Relaxed surfaces of SrBa3O4 (Pm-3m)

Miller indices refer to the conventional cell with roughly a = 5.4 Å. A slab's termination, or an adsorbate's site, needn't be the most stable one. Unless it was free, the lattice is the bulk crystal's, which may come from another functional.

A (100) slab (9 Ba, 12 O and 3 Sr atoms), relaxed in r2SCAN with the first 8 atoms held:
24
Lattice="5.4622 0 0 0 5.4622 0 0 0 29.4555" pbc="T T F"
Sr 0 0 13.362
O 2.731 0 13.362
O 0 2.731 13.362
Ba 2.731 2.731 13.362
O 0 0 16.093
Ba 2.731 0 16.093
Ba 0 2.731 16.093
O 2.731 2.731 16.093
Ba 2.731 2.731 7.789
O 2.731 0 8.02
O 0 2.731 8.02
Sr 0 0 8.089
O 2.731 2.731 10.475
O 0 0 10.621
Ba 2.731 0 10.616
Ba 0 2.731 10.616
Sr 0 0 18.831
Ba 2.731 2.731 18.828
O 2.731 0 18.895
O 0 2.731 18.895
O 0 0 21.247
Ba 2.731 0 21.526
Ba 0 2.731 21.526
O 2.731 2.731 21.457

A (110) slab (9 Ba, 12 O and 3 Sr atoms), relaxed in r2SCAN with the first 12 atoms held:
24
Lattice="5.4622 0 0 0 7.7247 0 0 0 27.3871" pbc="T T F"
O 0 1.931 11.762
Ba 2.731 1.931 11.762
O 0 5.794 11.762
Ba 2.731 5.794 11.762
Sr 0 0 13.694
O 2.731 0 13.694
Ba 0 3.862 13.694
O 2.731 3.862 13.694
O 0 1.931 15.625
Ba 2.731 1.931 15.625
O 0 5.794 15.625
Ba 2.731 5.794 15.625
Ba 2.731 5.536 8.03
O 0 5.567 8.347
O 2.731 7.39 9.719
Ba 0 7.65 9.721
O 2.731 3.914 9.949
Sr 0 3.96 10.051
Sr 0 3.96 17.336
O 2.731 3.914 17.438
O 2.731 7.39 17.668
Ba 0 7.65 17.666
O 0 5.567 19.04
Ba 2.731 5.536 19.357

A (310) slab (18 Ba, 24 O and 6 Sr atoms), relaxed in r2SCAN with the first 16 atoms held:
48
Lattice="5.4622 0 0 0 17.273 0 0 0 25.3001" pbc="T T F"
O 0 7.773 11.355
Ba 2.731 7.773 11.355
O 0 16.409 11.355
Ba 2.731 16.409 11.355
Ba 0 5.182 12.218
O 2.731 5.182 12.218
Sr 0 13.818 12.218
O 2.731 13.818 12.218
O 0 2.591 13.082
Ba 2.731 2.591 13.082
O 0 11.227 13.082
Ba 2.731 11.227 13.082
Ba 0 0 13.946
O 2.731 0 13.946
Sr 0 8.636 13.946
O 2.731 8.636 13.946
Ba 2.731 9.093 7.774
Ba 2.731 0.69 7.912
O 0 8.988 8.084
O 0 0.663 8.23
Ba 0 15.502 8.777
O 2.731 15.613 8.791
O 2.731 6.849 8.89
Sr 0 6.824 8.985
Ba 2.731 4.327 9.629
Ba 2.731 13.018 9.7
O 0 4.359 9.838
O 2.731 10.356 9.975
O 0 13.085 9.99
O 2.731 1.715 10.225
Sr 0 1.757 10.349
Ba 0 10.372 10.257
Ba 2.731 5.987 14.993
Ba 2.731 14.698 15.019
O 0 5.903 15.171
O 0 14.716 15.209
O 2.731 12.014 15.443
Sr 0 3.357 15.465
O 2.731 3.38 15.468
Ba 0 12.032 15.617
O 0 9.361 16.267
O 0 0.953 16.442
Ba 2.731 9.546 16.51
Ba 2.731 1.068 16.676
O 2.731 7.191 17.263
Sr 0 15.944 17.267
O 2.731 15.923 17.271
Ba 0 7.077 17.422

A (210) slab (15 Ba, 20 O and 5 Sr atoms), relaxed in r2SCAN with the first 16 atoms held:
40
Lattice="5.4622 0 0 0 12.2138 0 0 0 26.7925" pbc="T T F"
Sr 0 2.443 11.564
O 2.731 2.443 11.564
O 0 8.55 11.564
Ba 2.731 8.55 11.564
O 0 0 12.786
Ba 2.731 0 12.786
Ba 0 6.107 12.786
O 2.731 6.107 12.786
O 0 3.664 14.007
Ba 2.731 3.664 14.007
Sr 0 9.771 14.007
O 2.731 9.771 14.007
Ba 0 1.221 15.228
O 2.731 1.221 15.228
O 0 7.328 15.228
Ba 2.731 7.328 15.228
Ba 0 3.51 7.923
Ba 2.731 9.415 7.851
O 2.731 3.413 8.078
O 0 9.374 8.162
Ba 2.731 1.233 9.194
O 2.731 7.396 9.233
O 0 1.468 9.346
Sr 0 7.369 9.351
O 2.731 10.818 10.008
O 0 4.848 10.148
Ba 0 10.999 10.134
Ba 2.731 4.902 10.179
Sr 0 4.824 16.531
O 2.731 4.913 16.578
Ba 2.731 10.893 16.613
O 0 11.043 16.627
O 0 2.308 17.584
Ba 2.731 2.433 17.664
O 2.731 8.282 17.677
Ba 0 8.442 17.674
O 0 6.132 18.519
Sr 0 0.206 18.654
O 2.731 0.166 18.659
Ba 2.731 6.129 18.839
